Relaxed point defects in Cd4Te6Cl6O13 (P-1)

Each is one defect in a periodic cell, named by the atoms that it adds and removes. Nearby atoms may have rearranged, and its site needn't be the most stable one. Unless it was free, the lattice is the bulk crystal's, which may come from another functional.

One interstitial Cd atom (Cd17Cl24O52Te24, charge +2), loosely relaxed in r2SCAN+rVV10:
117
Lattice="-7.8718 -9.8497 -0.0173 -7.9127 9.8877 0.0125 -3.7975 -3.5184 -12.9636" pbc="T T T"
O -14.978 0.443 -12.556
Cd -10.76 -11.814 -12.503
O -10.38 -8.903 -12.472
Cd -10.736 -1.962 -12.52
Cd -14.725 -1.927 -12.542
Cd -6.84 -1.945 -12.535
O -7.07 0.453 -12.538
O -10.433 0.978 -12.456
O -10.655 -4.263 -12.215
O -18.582 -4.225 -12.197
O -14.728 -4.25 -12.092
O -6.813 -4.319 -12.106
Te -8.47 -8.151 -11.582
Te -12.924 -8.091 -11.611
O -12.068 -6.36 -11.58
Te -8.484 1.739 -11.554
Te -12.915 1.763 -11.609
O -12.099 3.507 -11.561
O -8.801 -1.407 -11.361
O -12.811 -1.348 -11.356
O -14.58 -7.126 -11.311
O -9.164 -6.256 -11.326
O -16.697 -1.401 -11.348
O -4.918 -1.358 -11.346
O -9.201 3.631 -11.313
O -6.674 -7.213 -11.242
Te -10.622 -5.18 -10.601
Te -10.666 4.693 -10.578
Te -14.711 -4.563 -10.259
Te -6.814 -4.594 -10.263
O -10.814 -12.333 -10.092
O -12.765 -3.974 -10.133
O -4.89 -3.972 -10.089
O -10.79 -2.478 -10.11
O -16.767 -3.973 -10.042
O -8.851 -3.982 -10.046
O -6.882 -2.638 -9.94
O -14.772 -2.634 -9.839
Te -12.625 -2.077 -9.665
Te -16.882 -2.056 -9.63
Te -8.914 -2.042 -9.623
Te -4.817 -2.049 -9.626
Cl -10.697 -9.355 -9.303
Cl -10.808 0.505 -9.287
Cl -6.836 0.289 -9.166
Cl -14.727 0.293 -8.954
Cl -12.793 -6.644 -8.008
Cl -8.825 -6.597 -7.987
Cl -12.698 3.283 -8.03
Cl -8.746 3.2 -7.947
Cd -10.854 -8.277 -7.082
Cl -10.833 -3.564 -6.982
Cl -6.819 -3.557 -6.98
Cd -10.671 1.554 -7.05
Cd -14.704 2.02 -7.023
Cl -14.723 -3.673 -6.912
Cd -14.756 -1.229 -6.881
Cd -6.831 1.469 -6.936
Cl -10.689 6.319 -6.947
Cl -8.689 -9.678 -5.964
Cd -8.814 -4.855 -6.002
Cd -4.814 -4.876 -6.024
Cl -8.836 0.101 -6
Cl -4.815 0.109 -6.028
Cl -12.829 0.18 -6.009
Cd -12.616 -5.126 -5.892
Cd -8.939 4.726 -5.866
Cl -10.688 -6.707 -5.024
Cl -10.905 3.153 -5.019
Cl -6.802 3.198 -4.956
Cl -6.774 -6.533 -4.913
Cl -12.759 -3.759 -3.807
Cl -4.816 -3.768 -3.783
Cl -8.837 -3.97 -3.678
Cl -8.815 5.867 -3.671
Te -10.619 -1.461 -3.378
Te -6.886 -1.453 -3.384
Te -2.748 -1.479 -3.382
Te -14.783 -1.429 -3.308
O -12.697 -0.856 -3.058
O -4.792 -0.873 -3.079
O -8.753 -1 -2.952
O -2.813 0.464 -2.958
O -14.692 0.485 -2.861
O -10.714 0.479 -2.946
O -6.788 0.465 -2.911
O -8.78 8.843 -2.911
Te -12.755 1.09 -2.706
Te -4.861 1.071 -2.739
Te -8.933 -8.209 -2.415
Te -8.943 1.637 -2.414
O -10.385 -7.132 -1.678
O -6.77 -2.148 -1.664
O -10.399 2.72 -1.671
O -4.992 3.639 -1.665
O -12.891 3.655 -1.685
O -14.669 -2.138 -1.604
O -10.741 -2.074 -1.631
O -2.869 -2.102 -1.642
O -7.487 -7.01 -1.416
Te -6.644 -5.283 -1.398
Te -11.088 -5.232 -1.432
O -7.499 2.85 -1.415
Te -11.105 4.619 -1.427
Te -6.664 4.583 -1.382
O -12.755 0.794 -0.868
O -4.862 0.776 -0.895
O -8.884 0.73 -0.794
O -1.018 0.725 -0.783
O -9.14 -4.466 -0.535
Cd -12.718 -1.559 -0.452
Cd -8.776 -1.574 -0.525
Cd -4.84 -1.581 -0.478
O -9.181 5.411 -0.525
Cd -8.853 8.316 -0.478
O -4.566 -3.96 -0.436
O -12.48 -3.938 -0.44

One interstitial Cd atom (Cd17Cl24O52Te24), loosely relaxed in r2SCAN+rVV10:
117
Lattice="-7.8718 -9.8497 -0.0173 -7.9127 9.8877 0.0125 -3.7975 -3.5184 -12.9636" pbc="T T T"
O -15.037 0.403 -12.616
O -6.987 0.496 -12.567
O -10.384 -9.02 -12.498
Cd -10.665 -2.023 -12.532
Cd -6.802 -1.982 -12.514
Cd -14.768 -1.927 -12.538
O -10.443 1.017 -12.468
Cd -10.778 -11.787 -12.445
O -18.548 -4.197 -12.235
O -6.93 -4.285 -12.098
O -14.616 -4.218 -12.075
O -10.583 -4.249 -12.122
Te -12.877 -8.095 -11.684
Te -12.889 1.762 -11.681
Te -8.439 -8.223 -11.606
O -12.014 -6.402 -11.645
Te -8.432 1.902 -11.633
O -12.076 3.502 -11.635
O -8.694 -1.413 -11.489
O -6.676 -7.234 -11.374
O -14.522 -7.058 -11.424
O -12.946 -1.212 -11.401
O -9.163 3.703 -11.404
O -9.137 -6.321 -11.34
O -4.92 -1.516 -11.27
O -16.744 -1.431 -11.309
Te -10.691 4.791 -10.573
Te -10.481 -5.193 -10.519
Te -6.936 -4.7 -10.28
Te -14.576 -4.478 -10.23
O -4.823 -4.159 -10.208
O -10.819 -1.931 -10.156
O -12.657 -3.754 -10.069
O -16.658 -4.013 -10
O -18.671 -2.67 -10.022
O -8.888 -4.188 -9.901
O -14.769 -2.563 -9.879
Te -9.238 -0.748 -9.813
O -6.794 -2.86 -9.682
Te -12.718 -1.827 -9.669
Te -4.813 -2.297 -9.578
Te -16.833 -2.081 -9.57
Cl -10.755 -9.451 -9.313
Cl -6.652 0.297 -9.22
Cl -14.895 0.343 -9.11
Cl -11.498 1.08 -9.064
Cd -8.616 -2.715 -8.128
Cl -12.759 -6.693 -8.001
Cl -8.792 3.105 -7.942
Cl -8.862 -6.697 -7.848
Cl -13.144 3.45 -7.834
Cd -10.799 -8.452 -7.024
Cl -14.7 -3.591 -6.958
Cd -6.832 1.517 -6.987
Cl -10.722 -3.603 -6.865
Cd -14.774 1.552 -6.9
Cl -10.797 6.279 -6.905
Cd -10.783 1.523 -6.758
Cl -6.955 -3.476 -6.461
Cl -8.83 -0.007 -6.117
Cl -8.838 -9.765 -5.952
Cd -12.819 -5.071 -5.98
Cl -4.92 0.057 -6.031
Cd -8.81 4.895 -6.027
Cl -12.817 0.154 -5.911
Cd -4.815 -5.023 -5.85
Cd -8.882 -5.256 -5.72
Cl -10.925 -6.749 -4.963
Cl -6.876 3.16 -4.956
Cl -10.785 3.233 -4.91
Cl -6.845 -6.707 -4.785
Cl -12.733 -3.803 -3.815
Cl -4.853 -3.772 -3.718
Cl -8.807 5.858 -3.708
Cl -8.862 -3.999 -3.584
Te -14.766 -1.471 -3.363
Te -10.615 -1.467 -3.355
Te -6.886 -1.465 -3.37
Te -2.727 -1.51 -3.393
O -4.791 -0.901 -3.093
O -8.746 -1.002 -2.97
O -12.684 -0.892 -3.021
O -2.811 0.425 -2.97
O -10.703 0.475 -2.974
O -14.682 0.442 -2.857
O -6.779 0.459 -2.946
O -8.77 8.826 -2.926
Te -4.845 1.042 -2.756
Te -12.745 1.066 -2.733
Te -8.9 -8.285 -2.43
Te -8.89 1.659 -2.394
O -12.896 3.604 -1.754
O -10.359 -7.186 -1.687
O -10.356 2.714 -1.661
O -4.957 3.592 -1.651
O -14.665 -2.175 -1.648
O -6.778 -2.117 -1.632
O -2.856 -2.12 -1.646
O -10.713 -2.044 -1.596
Te -11.03 -5.299 -1.473
Te -11.122 4.601 -1.471
O -7.487 -7.084 -1.428
Te -6.653 -5.344 -1.415
O -7.456 2.839 -1.422
Te -6.603 4.581 -1.392
O -4.863 0.742 -0.92
O -12.724 0.794 -0.887
O -8.814 0.726 -0.792
O -1.023 0.673 -0.784
O -9.054 -4.531 -0.617
O -12.488 -3.935 -0.552
O -9.213 5.388 -0.604
O -4.614 -4.012 -0.48
Cd -4.843 -1.617 -0.475
Cd -12.71 -1.52 -0.468
Cd -8.761 -1.545 -0.458
Cd -8.808 8.279 -0.518

One interstitial Cd atom (Cd17Cl24O52Te24, charge +1, atomic moments summing to 0.6 μB), relaxed in r2SCAN+rVV10:
117
Lattice="-7.8718 -9.8497 -0.0173 -7.9127 9.8877 0.0125 -3.7975 -3.5184 -12.9636" pbc="T T T"
O -14.978 0.452 -12.55
Cd -10.752 -11.807 -12.499
O -10.381 -8.903 -12.479
Cd -10.751 -1.953 -12.506
Cd -14.732 -1.924 -12.536
Cd -6.837 -1.944 -12.531
O -7.072 0.45 -12.542
O -10.427 0.981 -12.455
O -10.663 -4.254 -12.212
O -18.579 -4.214 -12.187
O -14.725 -4.251 -12.105
O -6.811 -4.309 -12.101
Te -12.92 -8.089 -11.611
Te -8.465 -8.142 -11.576
O -12.07 -6.356 -11.581
Te -8.486 1.744 -11.554
Te -12.923 1.775 -11.594
O -12.097 3.514 -11.549
O -8.808 -1.406 -11.361
O -12.812 -1.339 -11.354
O -6.68 -7.184 -11.267
O -14.578 -7.129 -11.317
O -9.174 -6.247 -11.332
O -16.701 -1.394 -11.349
O -4.909 -1.359 -11.349
O -9.2 3.637 -11.315
Te -10.626 -5.167 -10.595
Te -10.657 4.708 -10.565
Te -14.708 -4.559 -10.267
Te -6.813 -4.581 -10.254
O -10.803 -12.334 -10.079
O -12.77 -3.961 -10.125
O -8.856 -3.974 -10.05
O -4.886 -3.965 -10.088
O -10.802 -2.472 -10.099
O -16.761 -3.962 -10.036
O -14.773 -2.621 -9.883
O -6.882 -2.63 -9.937
Te -12.649 -2.054 -9.649
Te -16.861 -2.033 -9.616
Te -8.929 -2.034 -9.62
Te -4.801 -2.043 -9.624
Cl -10.708 -9.365 -9.313
Cl -10.8 0.496 -9.296
Cl -6.837 0.277 -9.186
Cl -14.732 0.31 -8.994
Cl -12.752 -6.728 -8.038
Cl -8.814 -6.58 -7.993
Cl -8.778 3.127 -7.979
Cl -12.73 3.294 -8.028
Cl -14.703 -4.006 -7.128
Cd -10.839 -8.304 -7.049
Cl -10.83 -3.554 -6.984
Cl -6.822 -3.533 -6.965
Cd -10.688 1.545 -7.026
Cd -14.724 1.913 -7.006
Cd -6.832 1.457 -6.948
Cl -10.686 6.316 -6.948
Cd -14.788 -1.379 -6.663
Cd -8.819 -4.87 -6.01
Cd -4.814 -4.893 -6.032
Cl -8.821 0.071 -6.003
Cl -4.842 0.075 -6.025
Cl -12.739 0.334 -5.966
Cl -8.817 -9.482 -5.905
Cd -12.653 -5.123 -5.939
Cd -8.887 4.732 -5.911
Cl -10.745 -6.642 -4.999
Cl -10.844 3.219 -4.996
Cl -6.779 -6.517 -4.93
Cl -6.803 3.138 -4.934
Cl -12.777 -3.759 -3.825
Cl -4.817 -3.76 -3.787
Cl -8.827 -3.952 -3.685
Cl -8.781 5.886 -3.696
Te -10.619 -1.455 -3.386
Te -6.888 -1.452 -3.379
Te -2.741 -1.476 -3.387
Te -14.782 -1.457 -3.308
O -12.69 -0.86 -3.067
O -4.79 -0.873 -3.073
O -8.753 -0.997 -2.943
O -14.691 0.473 -2.882
O -10.712 0.484 -2.947
O -6.787 0.463 -2.896
O -2.811 0.465 -2.949
O -8.777 8.846 -2.918
Te -12.763 1.085 -2.726
Te -4.862 1.069 -2.736
Te -8.927 -8.217 -2.424
Te -8.945 1.642 -2.411
O -10.374 -7.133 -1.674
O -6.77 -2.148 -1.659
O -10.391 2.728 -1.658
O -4.99 3.64 -1.668
O -12.881 3.661 -1.688
O -14.673 -2.129 -1.575
O -10.743 -2.076 -1.641
O -2.863 -2.1 -1.644
O -7.475 -7.013 -1.425
Te -6.637 -5.284 -1.404
Te -11.085 -5.237 -1.434
O -7.498 2.855 -1.41
Te -11.1 4.626 -1.422
Te -6.661 4.587 -1.381
O -12.759 0.797 -0.883
O -4.857 0.778 -0.891
O -8.886 0.735 -0.791
O -1.008 0.723 -0.787
O -9.142 -4.464 -0.535
Cd -12.717 -1.551 -0.454
Cd -8.784 -1.569 -0.524
Cd -4.837 -1.578 -0.474
O -9.176 5.414 -0.514
Cd -8.846 8.316 -0.473
O -4.57 -3.956 -0.438
O -12.478 -3.937 -0.443
